Relaxed structures: P-6m2 NbN(10-10) on Pnnm FeSe2(101)

4 cells of NbN(10-10) on 1 of FeSe2(101), with [0001] along [010]; the film is strained by +1.1% and +0.0% in the plane and −0.2% along its normal. The learned potential PET-MAD placed the film on the substrate, for up to three pairs of terminations. DFT then relaxed up to 6 Å on each side of the interface, with the rest of the substrate held and the rest of the film rigid, and the same atoms of each slab alone.

The interface (16 Fe, 20 N, 20 Nb and 32 Se atoms), relaxed in r2SCAN+rVV10:
88
Lattice="5.745 0 0 0 5.9593 0 0 0 48" pbc="T T F"
Se 2.106 2.134 6.864
Se 0.755 5.115 6.862
Fe 2.791 0.012 7.588
Fe 0.078 2.991 7.586
Se 4.98 0.79 7.962
Se 3.631 3.77 7.96
Se 2.111 0.094 9.712
Se 0.758 3.074 9.711
Fe 0.002 0.926 10.273
Fe 2.87 3.907 10.272
Se 3.629 1.742 10.886
Se 4.986 4.72 10.886
Se 0.75 0.949 12.52
Se 2.122 3.929 12.52
Fe 2.873 1.764 13.131
Fe 0 4.744 13.131
Se 4.995 2.579 13.741
Se 3.623 5.559 13.741
Se 2.122 1.788 15.38
Se 0.75 4.768 15.38
Fe 0 2.603 15.99
Fe 2.873 5.583 15.99
Se 4.995 0.439 16.6
Se 3.623 3.418 16.6
Se 0.75 2.627 18.239
Se 2.122 5.607 18.239
Fe 0 0.463 18.849
Fe 2.873 3.442 18.849
Se 3.623 1.278 19.459
Se 4.995 4.257 19.459
Se 0.75 0.487 21.098
Se 2.122 3.466 21.098
Fe 2.873 1.302 21.708
Fe 0 4.281 21.708
Se 4.995 2.117 22.318
Se 3.623 5.096 22.318
Se 2.117 1.317 23.954
Se 0.757 4.297 23.954
Fe 5.741 2.124 24.558
Fe 2.878 5.104 24.558
Se 3.639 2.973 25.149
Se 4.98 5.953 25.149
Se 0.77 2.225 26.849
Se 2.106 5.205 26.85
Fe 5.687 0.032 27.286
Fe 2.933 3.012 27.288
Se 3.602 0.913 27.965
Se 5.02 3.893 27.965
N 1.452 2.221 30.327
N 1.441 5.2 30.327
N 4.33 2.205 30.42
N 4.308 5.186 30.42
Nb 2.883 0.714 30.896
Nb 0.01 3.693 30.896
Nb 0.018 0.716 30.97
Nb 2.875 3.697 30.97
N 1.442 0.72 32.694
N 4.329 0.718 32.719
N 1.452 3.7 32.694
N 4.31 3.698 32.718
Nb 0.01 2.211 33.538
Nb 2.883 2.209 33.538
Nb 0.011 5.188 33.538
Nb 2.883 5.191 33.538
N 1.447 2.209 35.245
N 4.319 2.209 35.245
N 1.447 5.189 35.245
N 4.319 5.189 35.245
Nb 0.01 0.719 36.092
Nb 2.883 0.719 36.092
Nb 0.01 3.699 36.092
Nb 2.883 3.699 36.092
N 1.444 0.718 37.793
N 4.316 0.718 37.793
N 1.444 3.698 37.793
N 4.316 3.698 37.793
Nb 0.009 2.208 38.649
Nb 2.882 2.208 38.649
Nb 0.009 5.188 38.649
Nb 2.882 5.188 38.649
N 1.444 2.206 40.336
N 4.317 2.206 40.336
N 1.444 5.186 40.336
N 4.317 5.186 40.336
Nb 0.01 0.718 41.158
Nb 2.882 0.718 41.158
Nb 0.01 3.697 41.158
Nb 2.882 3.697 41.158

The strained slab of P-6m2 NbN(10-10) alone (20 N and 20 Nb atoms), relaxed in r2SCAN+rVV10:
40
Lattice="5.745 0 0 0 5.9593 0 0 0 24" pbc="T T F"
N 1.45 2.17 6.615
N 4.322 2.17 6.615
N 1.45 5.149 6.615
N 4.322 5.149 6.615
Nb 0.014 0.68 7.201
Nb 2.886 0.68 7.201
Nb 0.014 3.66 7.201
Nb 2.886 3.66 7.201
N 1.45 0.68 8.963
N 4.323 0.68 8.963
N 1.45 3.66 8.963
N 4.323 3.66 8.963
Nb 0.014 2.17 9.801
Nb 2.886 2.17 9.801
Nb 0.014 5.149 9.801
Nb 2.886 5.149 9.801
N 1.45 2.17 11.509
N 4.322 2.17 11.509
N 1.45 5.149 11.509
N 4.322 5.149 11.509
Nb 0.014 0.68 12.356
Nb 2.886 0.68 12.356
Nb 0.014 3.659 12.356
Nb 2.886 3.659 12.356
N 1.447 0.679 14.057
N 4.32 0.679 14.057
N 1.447 3.658 14.057
N 4.32 3.658 14.057
Nb 0.013 2.169 14.913
Nb 2.885 2.169 14.913
Nb 0.013 5.148 14.913
Nb 2.885 5.148 14.913
N 1.448 2.166 16.6
N 4.32 2.166 16.6
N 1.448 5.146 16.6
N 4.32 5.146 16.6
Nb 0.013 0.678 17.422
Nb 2.886 0.678 17.422
Nb 0.013 3.658 17.422
Nb 2.886 3.658 17.422
